Relaxed structures: amorphous Hf84Lu16 oxynitride with 50% N

A learned potential made each cell by melting and quenching, and DFT then relaxed it at 0 K.

A cell of the glass, with its volume free (Hf33Lu6N30O30), relaxed in r2SCAN+rVV10:
99
Lattice="10.8657 0 0 0 10.8657 0 0 0 10.8657" pbc="T T T"
Hf 5.753 3.186 0.176
Hf 9.08 4.772 0.182
O 1.838 6.69 0.257
O 7.99 6.537 0.645
Lu 3.35 0.975 0.661
Hf 1.364 8.993 0.708
N 8.398 9.2 0.67
O 4.246 4.631 0.94
Hf 9.42 0.236 0.95
N 7.316 0.936 1.133
N 7.335 4.005 1.261
N 0.601 10.734 1.393
N 10.478 5.009 1.583
Lu 6.01 5.974 1.764
O 10.751 7.901 1.828
Hf 6.677 9.927 1.914
N 4.921 2.34 1.989
O 1.977 2.359 2.011
Hf 8.867 7.678 2.091
O 4.683 10.643 2.249
Hf 1.172 6.478 2.376
N 2.401 8.128 2.369
N 9.703 1.793 2.508
Hf 7.683 2.392 2.582
Hf 3.501 3.726 2.637
N 5.634 8.116 2.585
Hf 0.117 3.443 2.806
Hf 3.909 9 3.172
Hf 0.932 0.549 3.291
O 1.797 4.741 3.33
N 8.118 9.163 3.313
O 4.665 5.318 3.372
N 7.803 6.397 3.438
Hf 4.917 1.25 3.721
O 2.932 0.075 3.998
N 6.972 0.846 4.008
Hf 6.653 7.832 4.339
O 0.907 2.231 4.448
O 3.965 2.934 4.448
N 6.913 3.555 4.389
O 10.081 4.35 4.387
O 0.711 6.941 4.442
N 10.826 10.352 4.794
Hf 8.568 10.484 4.818
Hf 8.274 5.051 4.896
Hf 5.058 4.664 5.216
O 4.457 8.823 5.16
Lu 1.194 5.006 5.538
Hf 0.396 8.448 5.756
N 7.251 9.211 5.829
O 5.122 0.724 5.926
Hf 7.042 2.175 5.911
O 3.309 5.447 5.966
N 6.281 6.255 5.977
Hf 3.236 10.555 5.996
Hf 0.131 1.529 6.23
N 8.896 1.215 6.284
O 9.111 6.33 6.268
Lu 3.837 7.37 6.722
N 2.092 9.01 6.689
O 5.478 3.346 6.79
O 2.338 1.217 6.858
N 0.263 3.505 7.048
N 8.168 3.788 7.046
O 9.703 8.765 6.972
O 0.606 6.368 7.248
Hf 7.765 7.576 7.179
Hf 6.128 10.079 7.246
Hf 9.756 5.121 7.853
O 5.51 8.215 7.927
O 6.672 1.086 8.014
O 4.15 10.406 8.043
N 0.043 0.837 8.213
Lu 4.377 1.987 8.189
Hf 6.585 4.578 8.205
Hf 8.885 2.169 8.424
N 7.687 9.354 8.626
N 7.719 6.229 8.728
Hf 9.77 9.944 8.678
Lu 1.93 10.579 8.733
O 3.124 7.17 8.779
Hf 1.002 3.011 8.921
Hf 1.032 6.904 9.218
N 4.819 4.068 9.258
O 1.9 4.752 9.274
O 7.302 3.153 9.54
N 9.992 3.516 9.548
O 2.528 1.735 9.588
O 10.143 6.091 9.642
N 0.441 8.912 9.577
Hf 4.377 8.668 9.763
N 8.969 0.642 9.895
Hf 6.912 0.277 10.017
Hf 3.711 5.55 10.09
O 5.122 1.399 10.191
Hf 7.2 7.893 10.191
N 5.257 6.91 10.569
N 2.951 9.859 10.62
N 5.899 9.541 10.765

A cell of the glass, with its volume free (Hf33Lu6N30O30), relaxed in r2SCAN+rVV10:
99
Lattice="10.8814 0 0 0 10.8814 0 0 0 10.8814" pbc="T T T"
O 4.957 2.131 0.194
N 10.252 1.324 0.257
Hf 9.815 8.04 0.397
N 3.574 5.071 0.51
Hf 1.801 6.173 0.873
Hf 8.016 4.986 1.012
Hf 8.789 0.049 1.081
Lu 6.059 9.275 1.21
O 1.139 4.34 1.272
Hf 6.609 2.083 1.469
Hf 10.465 3.029 1.506
Lu 3.083 3.065 1.462
O 1.369 10.681 1.494
Hf 4.89 6.202 1.629
N 0.551 7.616 1.748
Hf 2.389 9.017 1.826
N 8.286 3.124 2.076
N 8.641 6.657 2.216
N 7.039 0.237 2.318
N 9.598 9.473 2.296
N 3.234 7.101 2.444
N 4.256 9.932 2.51
O 5.854 7.788 2.748
O 5.051 2.164 2.812
O 1.342 2.318 2.763
N 6.198 5.048 2.835
Hf 10.104 7.632 3.245
O 9.667 1.225 3.269
O 10.315 4.273 3.315
O 3.37 4.104 3.506
Lu 0.867 0.414 3.659
Hf 5.385 0.363 3.799
Hf 7.237 6.651 3.752
O 1.937 9.278 3.901
Hf 4.168 8.261 3.98
Hf 8.989 3.02 4.132
Hf 8.787 10.299 4.122
Hf 5.239 3.77 4.191
Lu 1.352 3.94 4.248
N 8.235 8.363 4.649
O 0.124 7.004 4.96
N 7.157 0.111 5.212
N 7.249 3.196 5.244
N 4.708 9.878 5.246
O 8.21 5.669 5.268
O 5.758 7.398 5.265
O 10.583 2.633 5.411
N 10.445 10.147 5.436
O 1.958 0.99 5.48
O 3.037 7.333 5.511
N 4.798 1.888 5.574
Hf 1.337 8.528 5.727
N 5.027 4.817 6.044
Hf 6.592 9.117 6.093
Hf 3.515 0.18 6.449
O 2.013 3.804 6.368
Lu 9.313 7.291 6.352
Hf 6.786 1.619 6.515
Hf 7.128 4.781 6.703
Hf 3.869 3.295 6.906
Hf 4.481 6.84 6.872
Hf 0.847 2.189 7.013
O 2.471 9.484 7.099
Hf 9.956 10.107 7.442
N 0.107 8.232 7.463
N 8.129 8.985 7.63
O 2.814 1.633 7.826
O 8.395 0.764 7.902
O 8.628 5.89 7.866
N 5.463 8.618 7.87
O 7.579 3.236 7.979
O 6.014 5.94 8.106
N 5.581 1.013 8.183
O 10.581 3.505 8.216
N 0.091 0.818 8.455
N 3.3 6.886 8.581
N 4.449 3.577 8.823
Hf 1.388 7.961 9.025
Lu 7.247 7.416 9.114
Hf 7.05 10.61 9.147
Hf 10.012 5.22 9.249
Hf 9.438 2.083 9.345
Hf 6.289 2.979 9.526
Hf 4.248 8.664 9.528
Hf 3.933 1.138 9.6
O 2.803 10.304 9.568
Hf 4.534 5.453 9.662
N 0.533 6.452 10.028
O 0.114 9.275 10.121
O 5.281 10.327 10.32
Hf 1.022 0.301 10.393
N 7.553 1.42 10.444
O 8.733 6.514 10.425
O 2.31 1.864 10.639
N 9.482 3.92 10.687
N 6.392 4.619 10.738
N 5.428 7.405 10.741
N 8.052 9.392 10.722
O 2.585 8.132 10.846

A cell of the glass, with its volume free (Hf33Lu6N30O30), relaxed in r2SCAN+rVV10:
99
Lattice="10.8111 0 0 0 10.8111 0 0 0 10.8111" pbc="T T T"
N 10.436 9.057 0.038
O 6.433 3.628 0.105
O 9.637 5.164 0.146
O 2.081 7.117 0.175
Hf 3.389 5.446 0.339
N 7.857 7.535 0.492
O 5.916 0.889 0.739
Hf 4.296 10.382 0.839
Hf 4.613 2.549 0.943
O 1.67 4.558 0.925
Hf 7.725 5.261 0.852
O 8.406 10.657 1.002
N 0.504 2.102 1.135
O 2.379 9.882 1.442
Hf 9.373 1.782 1.517
Hf 6.127 8.008 1.649
N 4.193 7.038 1.659
Hf 9.417 8.749 1.84
O 8.438 3.591 1.994
O 3.973 4.253 1.973
Hf 2.253 7.835 2.132
N 3.295 1.496 2.374
Hf 7.037 0.212 2.598
N 5.224 9.864 2.625
Lu 1.766 3.207 2.663
N 6.712 5.885 2.716
N 6.043 2.134 2.866
O 9.501 6.928 2.85
N 7.599 8.955 2.909
N 0.174 9.508 2.956
N 1.675 6.378 3.412
Hf 2.029 10.681 3.39
N 8.834 1.018 3.485
Lu 4.497 5.813 3.46
Hf 7.025 3.717 3.591
O 10.713 3.792 3.736
N 2.977 8.766 3.885
Hf 4.386 1.923 4.054
Hf 10.638 5.744 4.071
O 0.696 1.16 4.196
Hf 7.747 7.329 4.232
O 2.813 3.168 4.565
O 5.21 3.979 4.566
Hf 4.808 9.557 4.568
Hf 10.049 10.146 4.689
O 3.47 0.31 4.84
Hf 9.813 2.299 4.83
O 5.823 7.781 5.019
N 8.835 5.951 5.289
Hf 2.131 7.508 5.315
N 7.77 3.081 5.39
N 6.158 0.232 5.503
N 8.628 8.847 5.527
N 3.724 6.153 5.592
N 0.663 9.109 5.805
Hf 3.638 4.202 6.019
N 0.726 6.062 6.01
O 9.915 0.85 6.255
O 10.012 3.44 6.671
Lu 9.928 7.532 6.726
Hf 6.535 2.005 6.787
Hf 8.19 4.716 6.815
Hf 7.324 9.847 6.76
Hf 4.862 7.111 7.01
O 6.446 5.756 7.248
N 3.148 8.459 7.174
N 4.93 3.228 7.295
O 2.316 3.587 7.391
Hf 0.603 4.679 7.51
Hf 1.409 9.841 7.53
O 2.827 0.484 7.666
N 5.887 8.803 7.776
O 9.555 5.728 8.043
N 7.961 0.418 8.129
Hf 9.596 1.873 8.092
N 7.574 3.177 8.219
O 0.538 8.061 8.342
O 5.331 0.992 8.451
Hf 3.505 2.222 8.582
Hf 4.339 9.992 8.587
O 8.568 8.453 8.691
O 0.037 0.116 8.771
O 0.406 2.94 8.885
Hf 5.675 4.514 8.926
N 4.263 6.307 8.956
Hf 2.368 7.36 9.016
O 1.154 5.584 9.238
Hf 6.74 7.771 9.472
O 2.515 9.393 9.499
O 6.981 5.785 9.803
Hf 9.168 10.231 9.819
Lu 7.028 1.714 9.864
Lu 10.033 7.053 9.874
N 4.013 3.716 10.027
N 9.177 1.719 10.244
N 3.439 1.019 10.375
N 5.412 9.038 10.512
Lu 1.319 0.186 10.725
Hf 0.236 3.773 10.652

A cell of the glass, with its volume free (Hf33Lu7N31O30), relaxed in r2SCAN+rVV10:
101
Lattice="10.9226 0 0 0 10.9226 0 0 0 10.9226" pbc="T T T"
Lu 5.764 9.449 0.013
Hf 4.694 4.267 0.126
Hf 2.946 7.592 0.071
Hf 0.939 0.039 0.242
N 8.879 4.706 0.348
N 10.367 1.653 0.433
N 5.452 2.458 0.5
N 9.095 7.461 0.579
Lu 10.79 5.965 0.695
N 2.299 1.34 0.911
Hf 7.488 6.101 0.999
O 8.228 10.539 1.184
Hf 4.271 1.191 1.422
O 4.361 8.252 1.522
Hf 1.551 3.141 1.572
Hf 9.344 3.123 1.571
O 5.518 5.41 1.668
O 0.21 9.785 1.758
O 5.638 10.586 1.908
O 7.489 2.444 1.963
N 3.403 3.994 1.966
N 2.015 6.902 1.986
Hf 9.184 8.887 2.001
N 10.811 4.44 2.549
O 7.179 7.988 2.534
Hf 5.983 3.484 2.852
Hf 3.661 5.89 2.87
Hf 1.476 8.633 2.885
N 7.775 5.102 2.986
Lu 7.545 0.607 3.066
N 10.42 7.761 3.295
Hf 4.966 9.223 3.26
N 4.749 1.837 3.398
O 1.336 2.082 3.362
O 9.377 2.148 3.475
O 3.099 9.801 3.718
O 9.075 10.193 3.757
Hf 0.406 5.926 3.908
Hf 6.844 6.638 4.034
O 4.849 7.377 4.124
O 5.184 4.871 4.24
Lu 3.001 3.154 4.302
N 2.381 5.296 4.425
Hf 8.678 3.945 4.599
Hf 10.908 1.558 4.719
O 6.076 10.34 4.702
N 6.895 2.756 4.883
N 1.462 8.033 4.917
Hf 10.027 8.961 4.995
O 8.102 7.942 5.178
Hf 5.416 1.326 5.423
N 10.069 5.463 5.494
O 7.381 5.478 5.644
N 0.405 10.644 5.609
Hf 2.217 9.814 5.778
O 1.482 2.563 5.852
N 9.748 2.731 5.975
N 4.224 2.884 6.109
Lu 2.83 6.603 6.07
Hf 5.714 4.303 6.234
O 8.854 10.829 6.722
Hf 0.274 4.066 6.779
Hf 8.663 6.673 6.75
N 3.587 0.073 6.954
O 4.704 5.887 7.014
O 9.951 8.391 6.97
Lu 7.021 9.896 7.049
N 6.388 1.098 7.307
Hf 8.307 1.956 7.342
N 1.319 5.923 7.447
Hf 2.986 2.097 7.53
O 7.217 3.917 7.574
N 1.662 9.032 7.684
O 7.13 7.764 7.791
Hf 10.742 10.459 7.839
N 1.631 3.396 8.241
O 9.933 3.721 8.402
Hf 0.384 7.443 8.365
O 9.852 1.209 8.565
N 9.315 6.463 8.706
Hf 3.014 10.13 8.834
O 4.328 2.865 8.937
Lu 5.45 6.726 8.898
N 1.45 0.662 9.031
Hf 5.817 1.531 9.35
Hf 2.04 5.114 9.31
Hf 8.211 4.266 9.392
O 4.281 8.484 9.449
N 7.216 10.174 9.401
Hf 0.319 2.509 9.517
N 7.782 2.212 9.575
Hf 8.467 8.179 9.621
N 10.053 9.633 9.619
O 6.437 5.068 10.123
N 3.756 5.851 10.098
N 1.2 6.884 10.11
O 4.512 0.175 10.212
Hf 8.732 0.389 10.248
O 6.691 7.55 10.555
N 0.97 4.114 10.767
O 2.256 9.48 10.767

A cell of the glass, with its volume free (Hf33Lu6N30O30), relaxed in r2SCAN+rVV10:
99
Lattice="10.8711 0 0 0 10.8711 0 0 0 10.8711" pbc="T T T"
N 3.317 0.569 0.127
O 3.891 3.211 0.12
O 9.79 2.306 0.267
Lu 7.592 2.179 0.431
Hf 7.087 7.938 0.413
O 0.749 0.861 0.693
N 0.826 6.192 0.721
O 3.144 8.766 0.814
N 10.851 9.312 0.877
O 3.98 5.654 1.146
Hf 4.862 10.406 1.114
O 6.422 6.308 1.238
O 8.789 0.388 1.425
O 8.88 7.454 1.385
O 9.398 4.532 1.506
O 1.341 3.13 1.636
O 6.233 3.511 1.607
Hf 1.811 10.239 1.602
Lu 2.574 6.99 1.917
O 6.616 9.311 1.89
Hf 4.275 4.068 2.173
Hf 10.459 1.813 2.286
Hf 0.278 5.044 2.459
Lu 7.96 5.775 2.538
O 6.012 0.975 2.583
Hf 10.261 8.312 2.731
N 3.556 10.282 2.919
N 1.382 8.488 3.042
Hf 7.643 10.637 3.017
O 3.679 2.371 3.243
N 0.774 0.488 3.435
N 2.369 5.017 3.427
N 10.143 6.4 3.623
Lu 6.658 2.904 3.658
N 10.818 3.336 3.688
O 5.503 4.829 3.71
N 8.625 1.588 3.837
Hf 1.945 3.075 4.021
N 9.124 9.501 4.012
Hf 4.575 0.623 4.169
O 8.04 4.489 4.442
O 7.607 7.128 4.599
Hf 2.124 9.633 4.552
N 6.281 10.273 4.923
Hf 10.264 0.046 5.064
Hf 9.376 3.053 5.138
N 5.461 2.244 5.412
Hf 6.146 5.813 5.4
O 4.984 7.365 5.412
Hf 9.28 6.153 5.486
Lu 2.904 5.947 5.563
Hf 7.737 9.016 5.698
N 3.442 0.008 5.786
N 2.599 8.076 5.835
O 2.34 3.484 5.966
O 10.802 1.883 6.245
O 10.285 4.592 6.176
N 0.744 9.971 6.231
Hf 6.779 0.976 6.39
O 4.594 4.962 6.427
Hf 4.52 9.082 6.466
N 8.664 10.732 6.574
O 9.694 7.706 6.709
N 8.061 2.511 6.768
Hf 4.295 3.075 6.911
N 7.61 5.675 6.943
Hf 0.992 7.997 7.206
N 1.473 5.824 7.366
N 6.638 8.766 7.45
Hf 2.156 0.199 7.514
Hf 0.838 3.843 7.476
Hf 9.537 1.3 7.846
O 5.715 0.591 8.028
Hf 7.582 3.965 8.115
N 3.312 9.566 8.087
N 2.963 2.007 8.295
Hf 8.165 7.208 8.371
O 9.774 3.304 8.464
N 5.583 3.385 8.58
O 0.259 0.465 8.878
Hf 6.897 10.075 9.108
N 1.226 7.956 9.253
O 8.361 0.78 9.449
N 9.631 6.11 9.371
Hf 1.853 5.941 9.48
N 3.779 6.472 9.459
Hf 4.61 1.708 9.612
N 1.139 3.926 9.576
O 6.784 6.621 9.601
Hf 3.629 8.444 9.742
N 8.586 8.894 9.818
O 7.841 3.942 10.126
Hf 9.946 4.31 10.333
Lu 5.375 5.183 10.338
N 5.538 9.107 10.338
Hf 10.44 7.641 10.54
Hf 9.984 10.836 10.627
O 6.082 0.77 10.706
Hf 1.971 2.365 10.739

A cell of the glass, with its volume free (Hf34Lu7N31O32), relaxed in r2SCAN+rVV10:
104
Lattice="11.0397 0 0 0 11.0397 0 0 0 11.0397" pbc="T T T"
O 10.82 8.433 0.047
Hf 2.477 4.629 0.145
Hf 3.483 1.639 0.284
N 6.073 6.225 0.566
N 8.126 8.957 0.583
O 4.364 3.468 0.683
Hf 6.308 10.083 0.767
O 9.303 1.369 0.985
O 0.226 10.78 0.968
Hf 0.986 7.269 1.227
O 4.903 0.451 1.435
N 4.675 8.541 1.438
Lu 0.478 1.799 1.511
Hf 8.583 3.266 1.453
Hf 7.786 6.958 1.541
Hf 9.345 10.37 1.65
Hf 5.903 4.462 1.783
Hf 3.178 9.993 1.834
N 2.328 5.695 1.874
O 2.459 0.98 1.987
O 10.526 3.733 1.957
N 8.103 5.177 2.415
N 7.372 10.79 2.429
N 1.975 8.514 2.571
O 10.826 6.965 2.844
Hf 3.729 7.113 2.798
N 7.146 2.866 2.891
Hf 5.956 1.174 3.064
N 5.14 5.58 3.29
O 7.39 7.961 3.321
Lu 0.58 5.019 3.434
O 4.225 2.378 3.468
N 9.823 10.074 3.54
O 0.767 1.888 3.691
O 3.733 10.548 3.698
Hf 2.667 1.258 4.113
Hf 8.455 4.347 4.342
Hf 0.232 8.697 4.261
Hf 7.788 9.87 4.401
N 4.338 7.96 4.572
Lu 4.117 4.135 4.733
Hf 6.248 6.987 4.703
N 6.149 0.16 4.783
Lu 10.35 0.912 4.975
N 2.263 5.402 4.952
N 10.307 4.622 5.263
O 2.561 2.773 5.586
N 7.638 5.684 5.565
O 9.915 7.97 5.564
O 1.723 8.167 5.577
Hf 4.727 9.842 5.555
N 0.452 10.399 5.654
O 7.934 2.975 5.844
O 3.218 0.316 5.94
N 6.588 8.686 5.91
N 8.591 0.02 5.992
O 5.02 5.699 6.128
Hf 3.253 6.963 6.069
N 5.29 2.789 6.368
Hf 6.871 1.126 6.481
Hf 1.258 4.402 6.557
Hf 9.365 6.346 6.705
O 0.024 2.46 6.936
Hf 6.407 4.43 6.925
Hf 1.8 9.709 6.968
Hf 3.619 1.921 7.198
Lu 9.792 9.671 7.286
N 3.732 8.844 7.428
Hf 9.203 3.138 7.469
N 5.554 10.938 7.514
O 2.504 5.829 7.566
N 10.992 5.586 7.921
O 2.272 3.185 8.033
N 8.582 7.755 7.986
Hf 6.732 8.737 7.979
N 8.329 4.864 8.136
O 2.339 0.32 8.331
N 7.719 1.992 8.333
N 0.66 8.63 8.317
O 5.718 4.228 8.808
Hf 0.825 1.916 8.868
O 5.965 7.046 8.944
Hf 4.179 10.391 8.868
N 10.729 0.23 8.963
Hf 1.603 6.862 8.997
O 8.194 9.949 8.968
O 4.337 1.613 9.384
O 10.152 3.004 9.452
Hf 6.245 2.416 9.679
Hf 10.152 5.042 9.687
Lu 8.836 0.811 9.827
Hf 7.032 5.494 9.805
O 5.482 9.27 9.926
O 3.504 5.843 10.028
Hf 9.167 8.247 9.99
Lu 1.049 9.978 10.172
N 0.798 5.741 10.595
Hf 4.609 7.449 10.595
O 2.464 8.093 10.563
O 6.756 0.678 10.653
N 8.798 6.34 10.675
N 1.721 2.572 10.813
O 3.087 10.679 10.803
N 7.272 3.671 10.989
